Relaxed point defects in KVTeO6 (P-31c)

Each is one defect in a periodic cell, named by the atoms that it adds and removes. Nearby atoms may have rearranged, and its site needn't be the most stable one. Unless it was free, the lattice is the bulk crystal's, which may come from another functional.

One O vacancy (K8O47Te8V8, charge +2), loosely relaxed in r2SCAN:
71
Lattice="10.2173 0 0 5.1086 8.8484 0 0 0 11.8853" pbc="T T T"
O 4.059 1.732 1.743
O 4.516 4.494 1.798
O 9.241 7.181 1.835
O 7.021 8.789 1.848
O 6.559 2.619 1.856
O 11.627 2.7 1.868
O 9.843 4.423 1.912
O 6.716 6.184 1.857
O 12.47 8.845 1.896
O 11.948 6.204 2.024
O 14.362 7.216 2.071
V 4.952 3.027 2.701
Te 2.51 1.44 2.855
Te 10.281 6.01 2.911
V 7.705 7.369 2.932
Te 5.193 5.927 2.981
Te 7.326 1.389 3.115
V 10.382 3.139 3.182
V 12.871 7.355 3.264
O 8.696 2.599 3.536
O 3.465 2.778 3.839
O 5.623 4.357 3.944
O 8.248 8.843 3.943
O 11.161 1.732 4.001
O 8.699 6.14 3.971
O 5.834 1.803 4.102
O 6.251 7.075 4.086
O 11.203 7.253 4.058
O 10.864 4.487 4.154
O 3.615 6.2 4.186
O 8.075 0.043 4.261
K 7.543 4.562 6.025
K 4.958 0.071 6.075
K 2.698 4.26 6.108
K 5.221 8.731 6.097
O 9.203 1.664 7.798
O 6.664 2.658 7.777
O 9.665 4.379 7.762
O 11.775 6.086 7.793
O 9.219 7.049 7.765
O 12.204 8.821 7.77
O 2.059 0.058 7.911
O 4.037 1.787 7.893
O 1.573 2.624 7.912
O 4.6 4.491 7.913
O 6.596 6.206 7.872
O 4.137 7.076 7.903
V 7.639 1.437 8.758
V 10.208 5.845 8.757
Te 10.198 2.904 8.913
Te 5.118 2.964 8.928
Te 12.755 7.342 8.905
Te 7.684 7.376 8.916
V 2.571 1.486 9.123
V 5.127 5.919 9.088
O 6.152 1.728 9.943
O 8.617 2.617 9.938
O 8.714 6.136 9.934
O 11.175 7.033 9.925
O 8.129 0.017 9.957
O 10.692 4.432 9.952
O 3.154 0.01 10.05
O 1.011 1.714 10.073
O 3.566 2.695 10.081
O 5.696 4.446 10.05
O 3.581 6.169 10.061
O 6.139 7.106 10.068
K 10.384 8.821 11.746
K 7.779 4.442 11.772
K 12.611 4.484 11.791
K 15.183 8.767 11.791

One O vacancy (K8O47Te8V8, charge +1, atomic moments summing to 0.9 μB), loosely relaxed in r2SCAN:
71
Lattice="10.2173 0 0 5.1086 8.8484 0 0 0 11.8853" pbc="T T T"
O 7.381 0.046 1.843
O 4.033 1.738 1.776
O 4.511 4.474 1.812
O 9.22 7.158 1.837
O 6.559 2.632 1.878
O 11.614 2.664 1.865
O 9.823 4.424 1.923
O 6.734 6.143 1.882
O 11.907 6.262 1.935
O 7.013 8.78 1.875
O 4.186 7.205 2.003
V 4.938 3.017 2.76
Te 2.479 1.428 2.9
Te 10.282 6.014 2.936
Te 5.181 5.924 2.981
V 7.707 7.35 2.953
Te 7.352 1.402 3.119
V 12.864 7.356 3.12
V 10.362 3.136 3.158
O 8.678 2.633 3.614
O 3.461 2.768 3.879
O 5.608 4.35 3.966
O 8.712 6.186 4.032
O 8.255 8.843 3.97
O 11.173 1.727 4.051
O 5.847 1.776 4.111
O 10.888 4.491 4.131
O 3.595 6.194 4.116
O 6.235 7.055 4.099
O 11.244 7.247 4.055
O 8.1 0.043 4.206
K 4.984 0.031 6.017
K 2.689 4.305 6.041
K 7.546 4.561 5.963
K 5.188 8.735 6.022
O 9.214 1.669 7.805
O 6.677 2.667 7.781
O 9.658 4.388 7.77
O 11.775 6.092 7.803
O 9.22 7.061 7.77
O 12.209 8.825 7.784
O 2.037 0.053 7.907
O 4.049 1.767 7.885
O 1.581 2.642 7.912
O 4.587 4.482 7.909
O 6.6 6.19 7.872
O 4.136 7.076 7.908
V 7.649 1.439 8.764
V 10.208 5.854 8.753
Te 10.204 2.914 8.919
Te 5.121 2.956 8.919
Te 12.759 7.344 8.92
Te 7.676 7.375 8.914
V 2.571 1.484 9.103
V 5.123 5.911 9.081
O 6.152 1.717 9.936
O 8.622 2.625 9.945
O 8.708 6.137 9.932
O 11.17 7.051 9.929
O 3.15 0.011 10.042
O 8.154 0.019 9.961
O 5.701 4.439 10.04
O 10.704 4.441 9.954
O 1.015 1.717 10.066
O 3.569 2.691 10.068
O 3.575 6.151 10.061
O 6.129 7.106 10.062
K 12.619 4.449 11.845
K 7.774 4.457 11.829
K 10.363 8.832 11.81
K 15.22 8.79 11.84

One K vacancy (K7O48Te8V8, charge -1), relaxed in r2SCAN:
71
Lattice="10.2173 0 0 5.1086 8.8484 0 0 0 11.8853" pbc="T T T"
O 7.073 0.011 1.905
O 4.14 1.74 1.939
O 9.219 1.769 1.866
O 1.594 2.727 1.903
O 6.649 2.71 1.941
O 4.554 4.396 1.939
O 9.674 4.43 1.878
O 6.675 6.116 1.901
O 11.767 6.158 1.884
O 9.227 7.113 1.882
O 14.297 7.093 1.867
O 7.147 8.833 1.857
V 10.223 2.943 2.806
V 7.658 7.379 2.8
V 12.781 7.38 2.816
Te 2.56 1.463 3.025
Te 7.678 1.486 3.031
V 5.113 2.95 2.999
Te 5.099 5.904 3.03
Te 10.221 5.901 3.053
O 11.173 1.739 4.006
O 8.726 2.706 4.047
O 10.752 4.366 4.044
O 8.623 6.199 4.037
O 13.733 6.199 4.046
O 11.278 7.129 4.048
O 6.14 7.155 4.009
O 8.196 8.789 4.041
O 13.347 8.803 4.012
O 6.101 1.766 4.096
O 3.593 2.683 4.095
O 5.643 4.397 4.096
K 0.007 0 5.936
K 7.672 4.427 5.938
K 12.769 4.425 5.939
K 10.215 8.846 5.939
O 7.132 0.062 7.826
O 4.054 1.716 7.828
O 1.602 2.65 7.833
O 6.709 2.651 7.824
O 4.576 4.484 7.826
O 9.694 4.458 7.787
O 6.608 6.142 7.828
O 11.738 6.162 7.785
O 9.238 7.08 7.788
O 1.99 0.046 7.862
O 9.192 1.694 7.858
O 4.162 7.112 7.862
Te 5.113 2.949 8.808
Te 10.233 2.944 8.838
Te 7.657 7.365 8.839
Te 12.772 7.388 8.836
V 10.222 5.898 8.909
V 2.553 1.468 9.078
V 7.676 1.47 9.068
V 5.111 5.908 9.07
O 10.782 4.448 9.943
O 8.681 6.139 9.941
O 11.199 7.114 9.94
O 8.188 0.019 10.008
O 6.108 1.741 9.985
O 1.029 1.751 10.007
O 3.566 2.691 9.988
O 8.657 2.737 9.967
O 5.658 4.418 9.99
O 13.74 6.127 9.965
O 6.115 7.079 10.008
O 8.259 8.836 9.977
K 5.116 0.005 11.881
K 2.562 4.428 11.882
K 7.662 4.42 11.88

One V vacancy (K8O48Te8V7, charge -3), loosely relaxed in r2SCAN:
71
Lattice="10.2173 0 0 5.1086 8.8484 0 0 0 11.8853" pbc="T T T"
K 0.068 0.027 0.103
K 7.673 4.356 0.121
K 12.738 4.486 0.096
K 10.209 8.847 0.125
O 1.684 2.696 1.716
O 9.145 1.586 1.778
O 9.646 4.501 1.775
O 4.116 1.737 1.897
O 6.601 2.679 1.88
O 4.565 4.413 1.883
O 6.686 6.172 1.89
O 11.804 6.192 1.898
O 9.225 7.111 1.923
O 14.31 7.133 1.894
O 7.153 8.799 1.868
O 12.175 8.823 1.939
Te 2.447 1.545 2.944
Te 7.754 1.533 2.982
V 5.104 2.916 2.973
Te 10.227 5.763 2.989
Te 5.115 5.902 2.973
V 7.709 7.395 2.97
V 12.741 7.392 2.963
O 3.121 -0.001 4.007
O 6.055 1.707 4.008
O 3.598 2.699 4.039
O 11.227 7.106 4.042
O 5.661 4.401 4.054
O 8.646 6.208 4.068
O 13.768 6.177 4.06
O 6.14 7.127 4.054
O 13.274 8.801 4.075
O 1.061 1.663 4.152
O 8.477 2.711 4.196
O 10.832 4.512 4.209
K 10.165 0.045 5.822
K 2.587 4.364 5.839
K 7.705 4.489 5.849
K 10.215 8.834 5.815
O 2.004 0.027 7.84
O 7.109 0.027 7.832
O 4.094 1.722 7.835
O 9.203 1.714 7.848
O 1.586 2.69 7.846
O 6.69 2.684 7.842
O 4.558 4.45 7.844
O 6.644 6.148 7.841
O 11.752 6.147 7.836
O 4.136 7.107 7.837
O 9.241 7.107 7.834
O 9.656 4.452 7.852
V 2.56 1.479 8.912
V 7.668 1.478 8.914
Te 5.112 2.949 8.918
Te 10.22 2.951 8.914
V 5.113 5.903 8.918
V 10.221 5.903 8.916
Te 7.667 7.377 8.916
Te 12.773 7.378 8.91
O 3.113 0.028 9.995
O 8.221 0.029 9.987
O 1.021 1.714 9.977
O 6.131 1.72 9.995
O 3.535 2.681 9.992
O 8.64 2.688 9.982
O 5.668 4.453 9.993
O 10.784 4.454 9.981
O 3.576 6.149 9.987
O 8.687 6.148 9.992
O 6.09 7.108 9.992
O 11.2 7.11 9.993

One V vacancy (K8O48Te8V7, charge -1, atomic moments summing to 3.4 μB), loosely relaxed in r2SCAN:
71
Lattice="10.2173 0 0 5.1086 8.8484 0 0 0 11.8853" pbc="T T T"
K 12.813 4.636 0.018
K 7.699 4.378 0.069
K 10.312 8.799 0.058
K 15.268 8.835 0.062
O 1.803 2.706 1.609
O 7.174 8.779 1.794
O 4.202 1.652 1.901
O 4.651 4.295 1.85
O 6.682 6.114 1.896
O 11.732 6.16 1.914
O 4.063 7.009 1.863
O 9.192 7.118 1.926
O 12.3 8.791 1.93
O 6.769 2.624 1.963
O 9.505 4.419 2.034
O 9.419 1.505 2.134
Te 2.494 1.473 2.886
V 5.162 2.849 2.937
V 7.641 7.361 2.918
Te 5.099 5.822 2.971
Te 10.164 5.826 3.043
V 12.74 7.3 2.964
Te 7.799 1.407 3.076
O 11.026 1.717 3.7
O 2.959 0.001 4.042
O 3.549 2.658 3.984
O 3.506 6.063 4.019
O 6.071 7.095 4.016
O 6.131 1.695 4.083
O 5.636 4.327 4.061
O 8.603 6.302 4.107
O 11.22 7.113 4.059
O 13.298 8.693 4.131
O 10.694 4.457 4.188
O 8.441 2.605 4.437
K 0.106 0.079 5.826
K 2.552 4.364 5.876
K 7.648 4.615 5.915
K 10.108 8.847 5.857
O 7.082 0.056 7.773
O 9.219 1.738 7.803
O 6.673 2.738 7.786
O 9.686 4.472 7.815
O 6.638 6.212 7.839
O 11.768 6.167 7.815
O 9.241 7.129 7.831
O 4.144 7.156 7.818
O 2.028 0.079 7.894
O 4.074 1.772 7.881
O 1.595 2.699 7.888
O 4.542 4.502 7.856
V 7.655 1.518 8.762
Te 5.111 3 8.92
Te 10.221 2.975 8.912
V 10.227 5.918 8.879
V 5.116 5.958 8.913
Te 7.676 7.413 8.93
Te 12.774 7.42 8.877
V 2.568 1.513 9.048
O 8.195 0.084 9.921
O 6.154 1.77 9.945
O 8.627 2.712 9.928
O 3.141 0.053 10.039
O 1.008 1.741 10.023
O 3.548 2.735 10.042
O 5.678 4.506 9.984
O 10.771 4.484 9.977
O 3.595 6.226 9.981
O 8.696 6.163 9.974
O 6.103 7.144 10.007
O 11.206 7.127 9.957

One V vacancy (K8O48Te8V7, charge -2, atomic moments summing to 2.5 μB), loosely relaxed in r2SCAN:
71
Lattice="10.2173 0 0 5.1086 8.8484 0 0 0 11.8853" pbc="T T T"
K 0.059 0.029 0.095
K 5.101 0.005 0.097
K 7.668 4.369 0.112
K 12.749 4.459 0.09
O 1.656 2.699 1.813
O 9.182 1.614 1.867
O 4.128 1.745 1.895
O 6.597 2.67 1.888
O 4.563 4.406 1.895
O 9.597 4.486 1.876
O 6.691 6.165 1.897
O 11.792 6.216 1.869
O 9.211 7.132 1.902
O 14.317 7.132 1.889
O 7.174 8.792 1.858
O 12.212 8.829 1.891
V 12.75 7.384 2.943
Te 2.503 1.496 2.955
Te 7.695 1.497 2.989
V 5.101 2.925 2.988
Te 10.218 5.843 2.975
Te 5.118 5.902 2.973
V 7.7 7.389 2.973
O 13.759 6.173 4.042
O 11.241 7.122 4.039
O 8.223 8.834 4.04
O 1.01 1.615 4.054
O 6.066 1.731 4.052
O 3.598 2.682 4.059
O 8.537 2.705 4.126
O 5.661 4.402 4.057
O 10.838 4.492 4.095
O 8.655 6.233 4.08
O 6.134 7.13 4.051
O 13.258 8.794 4.073
K 10.163 0.023 5.836
K 2.569 4.394 5.845
K 10.217 8.83 5.844
K 7.704 4.478 5.853
O 2.002 0.028 7.839
O 7.113 0.029 7.835
O 4.095 1.721 7.836
O 9.204 1.719 7.842
O 1.587 2.689 7.845
O 6.692 2.685 7.84
O 4.558 4.452 7.842
O 9.663 4.454 7.845
O 6.644 6.145 7.843
O 11.752 6.148 7.84
O 4.136 7.105 7.84
O 9.241 7.104 7.838
V 2.56 1.478 8.908
V 7.669 1.479 8.911
Te 5.112 2.952 8.915
Te 10.222 2.953 8.914
V 5.111 5.902 8.92
V 10.22 5.904 8.919
Te 7.665 7.376 8.916
Te 12.774 7.378 8.912
O 3.111 0.03 9.991
O 8.222 0.032 9.986
O 1.025 1.721 9.983
O 6.134 1.723 9.99
O 3.536 2.682 9.989
O 8.643 2.688 9.983
O 5.666 4.454 9.992
O 10.781 4.456 9.984
O 3.576 6.148 9.99
O 8.687 6.147 9.992
O 6.088 7.111 9.991
O 11.199 7.112 9.992

One Te vacancy (K8O48Te7V8, charge -2), loosely relaxed in r2SCAN:
71
Lattice="10.2173 0 0 5.1086 8.8484 0 0 0 11.8853" pbc="T T T"
K 7.586 4.413 0.036
K 0.039 0.034 0.084
K 4.955 0.023 0.136
K 2.644 4.414 0.067
O 10.869 3.478 1.623
O 9.713 4.376 1.679
O 6.709 2.605 1.808
O 4.106 7.068 1.818
O 7.121 8.654 1.802
O 12.245 8.714 1.837
O 3.997 1.844 1.92
O 4.629 4.38 1.865
O 6.755 5.978 1.92
O 11.767 6.077 1.93
O 9.281 7.146 1.941
O 9.271 1.562 2.026
V 5.047 2.778 2.699
Te 5.204 5.915 2.916
V 12.775 7.269 2.882
Te 7.65 1.374 2.973
V 7.679 7.653 2.996
Te 10.143 5.891 3.052
V 10.266 2.747 3.23
O 6.018 1.563 3.899
O 3.566 6.094 3.948
O 1.1 1.776 3.952
O 6.068 7.159 4.041
O 13.26 8.698 4.049
O 8.616 2.579 4.142
O 10.725 4.339 4.063
O 8.607 5.972 4.07
O 11.281 7.022 4.091
O 8.251 8.658 4.175
O 4.427 3.496 4.303
O 5.613 4.362 4.259
K 0.025 0.031 5.8
K 7.722 4.391 5.935
K 12.708 4.552 5.871
K 10.278 8.804 5.856
O 1.981 0.018 7.804
O 4.094 1.722 7.805
O 9.174 1.744 7.845
O 1.573 2.688 7.79
O 4.542 4.465 7.836
O 6.638 6.129 7.841
O 4.129 7.123 7.845
O 7.101 0.062 7.878
O 6.691 2.701 7.879
O 9.671 4.478 7.869
O 11.738 6.175 7.866
O 9.247 7.096 7.855
V 2.55 1.472 8.827
Te 5.094 2.961 8.9
Te 10.222 2.961 8.891
V 5.097 5.912 8.931
Te 7.66 7.373 8.888
Te 12.768 7.402 8.911
V 7.662 1.499 9.004
V 10.223 5.919 9.013
O 3.105 0.036 9.937
O 1.03 1.73 9.946
O 8.231 0.043 10.014
O 6.111 1.74 10.016
O 3.515 2.68 9.951
O 8.66 2.704 10.008
O 5.624 4.462 9.998
O 10.801 4.453 9.998
O 3.563 6.169 9.998
O 8.674 6.158 10.012
O 6.084 7.118 9.977
O 11.197 7.139 10.02

One Te vacancy (K8O48Te7V8, charge -1, atomic moments summing to 0.8 μB), loosely relaxed in r2SCAN:
71
Lattice="10.2173 0 0 5.1086 8.8484 0 0 0 11.8853" pbc="T T T"
K 10.223 0.052 0.048
K 2.651 4.41 0.045
K 7.572 4.409 0.02
K 4.974 0.039 0.115
O 10.874 3.472 1.636
O 9.708 4.372 1.687
O 6.702 2.604 1.808
O 4.116 7.085 1.824
O 7.131 8.638 1.825
O 12.246 8.715 1.832
O 4.653 4.386 1.851
O 6.745 6.038 1.907
O 11.774 6.076 1.927
O 9.255 7.113 1.932
O 9.269 1.567 2.025
O 3.962 1.833 1.955
V 5.042 2.774 2.699
Te 5.177 5.909 2.918
V 12.774 7.289 2.878
Te 7.647 1.378 2.972
Te 10.173 5.876 3.046
V 7.684 7.553 3.001
V 10.269 2.735 3.233
O 6.01 1.566 3.894
O 1.12 1.749 3.927
O 3.567 6.11 3.961
O 6.1 7.134 4.044
O 8.617 2.578 4.141
O 10.704 4.335 4.08
O 8.61 6.01 4.062
O 11.268 7.036 4.082
O 13.25 8.7 4.051
O 8.255 8.638 4.151
O 4.43 3.508 4.292
O 5.624 4.375 4.251
K 10.21 0.031 5.824
K 12.706 4.563 5.892
K 10.322 8.813 5.891
K 7.739 4.383 5.961
O 1.987 0.015 7.79
O 4.099 1.719 7.797
O 9.171 1.754 7.847
O 1.572 2.689 7.781
O 4.547 4.465 7.829
O 6.637 6.126 7.844
O 4.126 7.116 7.834
O 7.114 0.071 7.878
O 6.695 2.697 7.883
O 9.677 4.488 7.882
O 11.723 6.182 7.87
O 9.247 7.095 7.868
V 2.55 1.472 8.804
Te 5.096 2.961 8.896
Te 10.225 2.964 8.891
V 5.093 5.911 8.924
Te 7.656 7.373 8.89
Te 12.768 7.4 8.903
V 7.667 1.502 9.023
V 10.219 5.923 9.047
O 3.093 0.041 9.935
O 1.036 1.73 9.936
O 3.515 2.675 9.938
O 8.232 0.038 10.012
O 6.113 1.743 10.017
O 8.668 2.702 10.018
O 5.617 4.463 9.996
O 10.802 4.453 10.008
O 3.562 6.17 9.99
O 8.667 6.161 10.025
O 6.076 7.124 9.972
O 11.202 7.146 10.028

One Te vacancy (K8O48Te7V8, charge -5, atomic moments summing to 0.7 μB), loosely relaxed in r2SCAN:
71
Lattice="10.2173 0 0 5.1086 8.8484 0 0 0 11.8853" pbc="T T T"
K 2.544 4.399 0.149
K 7.664 4.42 0.129
K 0.021 0.014 0.151
K 5.092 0.023 0.153
O 4.156 1.881 1.756
O 6.684 2.705 1.842
O 11.579 2.698 1.759
O 6.677 6.135 1.837
O 7.202 8.719 1.758
O 4.459 4.421 1.926
O 9.636 4.436 1.851
O 11.774 6.193 1.893
O 14.294 7.097 1.885
O 12.257 8.818 1.887
O 9.278 1.637 1.958
O 9.276 7.223 1.954
V 4.875 2.823 2.947
Te 7.653 1.544 2.968
V 10.437 2.8 3.005
Te 5.183 5.871 2.957
Te 10.159 5.861 2.973
V 12.776 7.371 2.98
V 7.677 7.652 2.975
O 6.029 1.645 3.982
O 10.864 4.404 4.007
O 6.081 7.215 3.99
O 8.623 2.714 4.084
O 5.711 4.438 4.068
O 8.656 6.118 4.082
O 13.791 6.202 4.057
O 11.262 7.075 4.069
O 13.272 8.829 4.066
O 11.158 1.858 4.183
O 3.721 2.731 4.173
O 8.146 8.721 4.181
K 0.013 0.003 5.788
K 5.103 0.003 5.793
K 7.662 4.424 5.809
K 12.765 4.422 5.798
O 1.985 0.015 7.843
O 7.099 0.017 7.838
O 4.091 1.715 7.837
O 9.195 1.719 7.829
O 1.576 2.688 7.836
O 6.683 2.683 7.835
O 4.545 4.441 7.837
O 9.654 4.442 7.841
O 6.64 6.142 7.837
O 11.749 6.144 7.833
O 4.127 7.107 7.833
O 9.235 7.106 7.83
V 2.555 1.476 8.91
V 7.664 1.476 8.911
Te 5.107 2.948 8.913
Te 10.215 2.948 8.912
V 5.109 5.901 8.917
V 10.217 5.902 8.915
Te 7.661 7.371 8.913
Te 12.77 7.372 8.914
O 3.12 0.018 9.983
O 8.226 0.019 9.989
O 1.012 1.715 9.983
O 6.125 1.719 9.992
O 3.531 2.683 9.989
O 8.641 2.679 9.991
O 5.669 4.443 9.989
O 10.777 4.443 9.992
O 3.567 6.142 9.993
O 8.677 6.143 9.989
O 6.086 7.105 9.998
O 11.194 7.107 9.995

One interstitial O atom (K8O49Te8V8, charge -2), loosely relaxed in r2SCAN:
73
Lattice="10.2173 0 0 5.1086 8.8484 0 0 0 11.8853" pbc="T T T"
O 9.252 1.739 1.927
O 6.681 2.691 1.921
O 4.543 4.393 1.924
O 9.66 4.443 1.918
O 6.655 6.145 1.924
O 11.764 6.184 1.938
O 9.2 7.149 1.933
O 14.314 7.1 1.936
O 12.245 8.843 1.933
O 4.138 1.69 1.964
O 11.798 2.746 1.966
O 7.056 8.847 1.964
V 5.121 2.929 2.878
V 10.23 2.978 2.877
V 7.636 7.379 2.882
V 12.772 7.376 2.933
Te 2.554 1.479 3.082
Te 7.691 1.477 3.071
Te 5.096 5.878 3.071
Te 10.204 5.927 3.075
O 6.098 1.756 4.072
O 11.179 1.781 4.082
O 3.613 2.703 4.085
O 8.719 2.728 4.067
O 5.659 4.359 4.069
O 10.753 4.406 4.076
O 8.605 6.192 4.069
O 13.715 6.158 4.081
O 6.132 7.115 4.076
O 11.246 7.167 4.085
O 8.191 8.796 4.087
O 13.352 8.803 4.083
K 7.661 4.424 6.027
K 5.059 0.116 6.063
K 12.703 4.333 6.061
K 5.226 8.839 6.06
O 9.128 1.745 7.714
O 6.6 2.601 7.713
O 9.776 4.426 7.701
O 4.602 4.496 7.725
O 6.602 6.254 7.706
O 9.248 7.034 7.71
O 7.086 0.029 7.773
O 11.762 6.136 7.767
O 4.136 7.132 7.776
O 1.875 0.132 8.105
O 4.052 1.563 8.105
O 1.729 2.737 8.096
Te 10.233 2.901 8.786
Te 5.051 2.962 8.802
Te 7.701 7.41 8.79
Te 12.767 7.379 8.803
V 7.618 1.508 8.909
V 10.213 5.85 8.903
V 5.151 5.923 8.908
V 2.553 1.469 9.642
O 8.556 2.794 9.812
O 5.791 4.471 9.827
O 8.63 6.012 9.812
O 8.185 0.037 9.926
O 3.588 6.17 9.922
O 11.201 7.079 9.922
O 10.859 1.614 9.993
O 6.159 1.809 9.968
O 3.622 3.055 10.011
O 10.685 4.436 9.955
O 6.145 7.035 9.961
O 8.504 8.598 9.995
O 2.543 1.46 11.314
K 5.179 0.066 11.818
K 7.663 4.425 11.756
K 12.674 4.462 11.817
K 5.13 8.757 11.816

One interstitial O atom (K8O49Te8V8, charge -1, atomic moments summing to 0.9 μB), loosely relaxed in r2SCAN:
73
Lattice="10.2173 0 0 5.1086 8.8484 0 0 0 11.8853" pbc="T T T"
O 4.11 1.701 1.922
O 9.252 1.743 1.911
O 6.663 2.683 1.877
O 11.788 2.727 1.931
O 4.534 4.398 1.901
O 9.67 4.448 1.893
O 6.64 6.164 1.906
O 9.193 7.16 1.931
O 11.769 6.211 1.98
O 14.278 7.101 1.986
O 7.045 8.845 1.96
O 12.254 8.828 1.972
V 5.112 2.929 2.847
V 10.226 2.988 2.861
V 7.624 7.378 2.882
Te 7.683 1.488 3.039
Te 2.545 1.479 3.071
Te 5.089 5.879 3.056
Te 10.2 5.931 3.058
V 12.767 7.384 3.094
O 6.091 1.771 4.046
O 8.704 2.745 4.037
O 5.659 4.356 4.042
O 11.176 1.802 4.072
O 3.613 2.701 4.061
O 10.744 4.407 4.065
O 13.723 6.145 4.129
O 8.601 6.188 4.058
O 6.127 7.104 4.079
O 11.222 7.164 4.132
O 8.176 8.8 4.087
O 13.348 8.838 4.123
K 0.104 0.037 6.032
K 5.077 0.138 6.023
K 2.502 4.278 6.033
K 7.651 4.423 5.976
O 9.795 4.466 7.681
O 9.273 7.022 7.7
O 7.137 0.062 7.771
O 9.12 1.785 7.76
O 6.57 2.66 7.76
O 4.538 4.537 7.847
O 6.657 6.173 7.83
O 11.866 6.165 7.773
O 3.97 1.714 7.906
O 4.236 7.177 7.874
O 1.623 2.635 8.015
O 1.89 0.055 8.104
Te 4.996 2.955 8.837
Te 10.178 2.977 8.822
V 10.309 5.907 8.822
Te 12.833 7.441 8.838
V 7.594 1.55 8.918
Te 7.77 7.349 8.861
V 5.172 5.927 9.031
V 2.463 1.42 9.35
O 8.813 8.722 9.736
O 8.514 2.858 9.838
O 10.747 4.498 9.912
O 8.754 6.063 9.887
O 11.25 7.131 9.896
O 8.19 0.113 9.955
O 6.09 1.776 9.954
O 5.659 4.432 9.968
O 3.621 6.251 10.015
O 10.937 1.801 10.092
O 3.533 2.782 10.075
O 6.239 7.032 10.056
O 2.321 0.639 10.95
K 7.657 4.49 11.815
K 5.218 0.013 11.876
K 12.692 4.517 11.851
K 15.23 8.733 11.869

One interstitial K atom (K9O48Te8V8, charge +1), loosely relaxed in r2SCAN:
73
Lattice="10.2173 0 0 5.1086 8.8484 0 0 0 11.8853" pbc="T T T"
K 12.774 4.776 0.009
K 15.045 8.65 0.007
K 10.517 8.693 0.018
O 9.355 1.806 1.897
O 6.657 2.674 1.9
O 4.562 4.265 1.906
O 9.66 4.432 1.894
O 6.655 6.171 1.907
O 11.714 6.294 1.873
O 14.224 6.995 1.874
O 9.075 7.206 1.915
O 12.365 8.819 1.877
O 1.908 0.031 2.085
O 4.132 1.641 2.084
O 1.623 2.765 2.07
Te 7.76 1.48 2.914
Te 5.07 5.812 2.915
Te 10.157 5.983 2.915
V 5.168 2.867 3.091
V 10.256 3.043 3.054
V 7.562 7.377 3.101
V 12.771 7.368 3.124
Te 2.553 1.485 3.201
O 13.704 6.098 4.039
O 11.2 7.204 4.035
O 13.411 8.818 4.034
O 6.201 1.704 4.066
O 8.717 2.715 4.05
O 5.662 4.368 4.061
O 10.743 4.523 4.053
O 8.613 6.2 4.068
O 6.029 7.055 4.067
O 11.192 1.856 4.216
O 3.654 2.667 4.224
O 8.126 8.788 4.235
K 10.204 0.002 5.942
K 7.672 4.415 5.935
K 12.743 4.453 5.944
K 10.24 8.838 5.951
O 4.103 1.824 7.668
O 11.694 2.63 7.657
O 7.195 8.804 7.663
O 9.11 1.699 7.803
O 6.653 2.728 7.838
O 9.643 4.402 7.835
O 4.567 4.531 7.79
O 6.701 6.141 7.827
O 11.788 6.124 7.85
O 9.302 7.038 7.801
O 4.133 7.156 7.834
O 7.062 0.012 7.852
V 2.553 1.473 8.509
V 5.147 5.966 8.836
V 7.585 1.489 8.878
Te 10.17 2.88 8.893
Te 5.065 3.031 8.896
V 10.252 5.83 8.88
Te 7.748 7.364 8.894
Te 12.769 7.38 8.941
O 3.222 0.084 9.788
O 1.021 1.592 9.787
O 3.416 2.75 9.788
O 6.156 7.169 9.941
O 8.088 0.058 10.026
O 6.037 1.759 9.961
O 8.617 2.627 9.991
O 10.799 4.356 9.955
O 5.612 4.513 9.981
O 8.75 6.148 9.991
O 3.666 6.251 10.014
O 11.238 6.986 10.027
K 2.558 1.475 11.839
K 7.643 4.428 11.872

One interstitial Te atom (K8O48Te9V8, charge +4), loosely relaxed in r2SCAN:
73
Lattice="10.2173 0 0 5.1086 8.8484 0 0 0 11.8853" pbc="T T T"
K 7.659 4.441 0.013
K 12.725 4.975 0.004
K 14.885 8.533 0.005
K 10.701 8.602 0.005
O 1.588 2.603 1.545
O 2.054 0.053 1.597
O 4.031 1.744 1.575
O 9.177 1.692 1.844
O 6.581 2.626 1.767
O 9.778 4.397 1.76
O 4.538 4.483 1.849
O 6.632 6.272 1.786
O 9.266 7.107 1.858
O 11.881 6.21 2.072
O 14.223 7.195 2.077
O 12.197 8.734 2.072
V 10.119 2.943 2.79
V 5.147 3.049 2.804
V 7.716 7.298 2.833
Te 2.559 1.473 2.878
Te 7.596 1.459 2.962
Te 10.268 5.861 2.967
Te 5.115 5.974 2.976
V 12.767 7.381 3.369
O 11.188 1.785 3.835
O 3.599 2.704 3.842
O 8.624 2.81 3.883
O 5.766 4.411 3.904
O 8.59 6.073 3.908
O 8.196 8.809 3.865
O 6.015 1.833 3.978
O 10.733 4.301 3.975
O 6.224 7.157 3.997
O 8.157 0.069 4.219
O 3.624 6.186 4.228
O 11.19 7.043 4.22
K 0.082 0.037 5.912
K 5.053 0.078 5.915
K 2.521 4.333 5.911
K 7.661 4.418 5.927
O 7.106 0.031 7.786
O 11.753 6.145 7.774
O 4.13 7.107 7.777
O 6.665 2.729 7.929
O 9.636 4.397 7.917
O 6.69 6.131 7.918
O 9.22 7.155 7.928
O 9.259 1.696 7.962
O 4.109 1.768 7.99
O 11.743 2.663 7.984
O 4.501 4.402 7.955
O 7.142 8.83 7.965
V 2.555 1.464 8.73
V 7.637 1.46 8.794
V 5.099 5.933 8.773
V 10.245 5.887 8.76
Te 12.768 7.378 8.905
Te 5.162 3.008 9.129
Te 10.144 2.967 9.127
Te 7.685 7.296 9.111
O 8.081 0.042 9.981
O 10.799 4.467 10.043
O 3.654 6.255 9.973
O 11.24 6.987 9.962
O 6.064 7.116 10.042
O 6.136 1.699 10.062
O 8.584 2.627 10.101
O 5.632 4.538 10.096
O 8.773 6.12 10.08
O 3.104 0.08 10.155
O 1.089 1.693 10.188
O 3.48 2.636 10.192
Te 2.559 1.476 11.764
